Relaxed structures: Ni(111) on HfO2(001) (tetragonal zirconia structure)

The metal film is strained to fit the substrate, and the learned potential PET-MAD placed it. DFT then relaxed the substrate's upper half and the film's two nearest planes, with the rest of the film rigid.

The substrate's slab alone (20 Hf and 40 O atoms), relaxed in r2SCAN+rVV10:
60
Lattice="3.5686 3.5686 0 -7.1372 10.7058 0 0 0 28.4979" pbc="T T F"
O -1.844 3.571 5.5
O 1.724 3.571 5.5
O -1.844 7.14 5.5
O -5.413 10.708 5.5
O -1.844 10.708 5.5
Hf -0.063 3.571 6.44
Hf 3.506 3.571 6.44
Hf -3.631 7.139 6.44
Hf -0.063 7.139 6.44
Hf -3.631 10.708 6.44
O -0.059 1.786 7.373
O -0.059 5.355 7.373
O -3.628 8.924 7.373
O -0.059 8.924 7.373
O -3.628 12.492 7.373
O -1.828 3.57 8.092
O 1.741 3.57 8.092
O -1.828 7.139 8.092
O -5.396 10.707 8.092
O -1.828 10.707 8.092
Hf -1.78 5.355 9.068
Hf 1.788 5.355 9.068
Hf -5.349 8.923 9.068
Hf -1.78 8.923 9.068
Hf -5.349 12.492 9.068
O 0 1.784 10.091
O -3.569 5.353 10.091
O 0 5.353 10.091
O -3.569 8.921 10.091
O -3.569 12.49 10.091
O -1.785 3.568 10.707
O 1.784 3.568 10.707
O -1.785 7.137 10.707
O -5.353 10.705 10.707
O -1.785 10.705 10.707
Hf 0.002 3.564 11.695
Hf -3.566 7.133 11.695
Hf 0.002 7.133 11.695
Hf -3.566 10.701 11.695
Hf -3.566 14.27 11.695
O -0.025 1.78 12.659
O -0.025 5.348 12.659
O -3.594 8.917 12.659
O -0.025 8.917 12.659
O -3.594 12.486 12.659
O -1.825 3.564 13.403
O 1.744 3.564 13.403
O -1.825 7.132 13.403
O -5.393 10.701 13.403
O -1.825 10.701 13.403
Hf 1.733 1.779 14.329
Hf -1.835 5.348 14.329
Hf 1.733 5.348 14.329
Hf -5.404 8.917 14.329
Hf -1.835 8.917 14.329
O -0.048 1.779 15.264
O -0.048 5.348 15.264
O -3.616 8.917 15.264
O -0.048 8.917 15.264
O -3.616 12.485 15.264

The strained film alone (48 Ni atoms), relaxed in r2SCAN+rVV10:
48
Lattice="3.5686 3.5686 0 -7.1372 10.7058 0 0 0 28.4979" pbc="T T F"
Ni 0.373 3.273 17.542
Ni -2.006 3.868 17.542
Ni 2.157 5.057 17.542
Ni -0.222 5.652 17.542
Ni -2.601 6.247 17.542
Ni -0.817 8.031 17.542
Ni -3.196 8.626 17.542
Ni -5.575 9.221 17.542
Ni -1.411 10.41 17.542
Ni -3.79 11.005 17.542
Ni -6.17 11.6 17.542
Ni -4.385 13.384 17.542
Ni 1.387 2.26 19.513
Ni -0.992 2.855 19.513
Ni 3.171 4.044 19.513
Ni 0.792 4.639 19.513
Ni -1.587 5.234 19.513
Ni 0.197 7.018 19.513
Ni -2.182 7.613 19.513
Ni -4.561 8.207 19.513
Ni -0.397 9.397 19.513
Ni -2.776 9.992 19.513
Ni -5.155 10.587 19.513
Ni -3.371 12.371 19.513
Ni 0.024 1.84 21.494
Ni 1.809 3.624 21.494
Ni -0.57 4.219 21.494
Ni -2.949 4.814 21.494
Ni 1.214 6.003 21.494
Ni -1.165 6.598 21.494
Ni -3.544 7.192 21.494
Ni -1.76 8.977 21.494
Ni -4.139 9.572 21.494
Ni -6.518 10.166 21.494
Ni -2.355 11.356 21.494
Ni -4.734 11.951 21.494
Ni 0.421 3.228 23.496
Ni -1.958 3.822 23.496
Ni 2.205 5.012 23.496
Ni -0.174 5.607 23.496
Ni -2.553 6.201 23.496
Ni -0.769 7.986 23.496
Ni -3.148 8.58 23.496
Ni -5.527 9.175 23.496
Ni -1.363 10.365 23.496
Ni -3.743 10.959 23.496
Ni -6.122 11.554 23.496
Ni -4.337 13.338 23.496
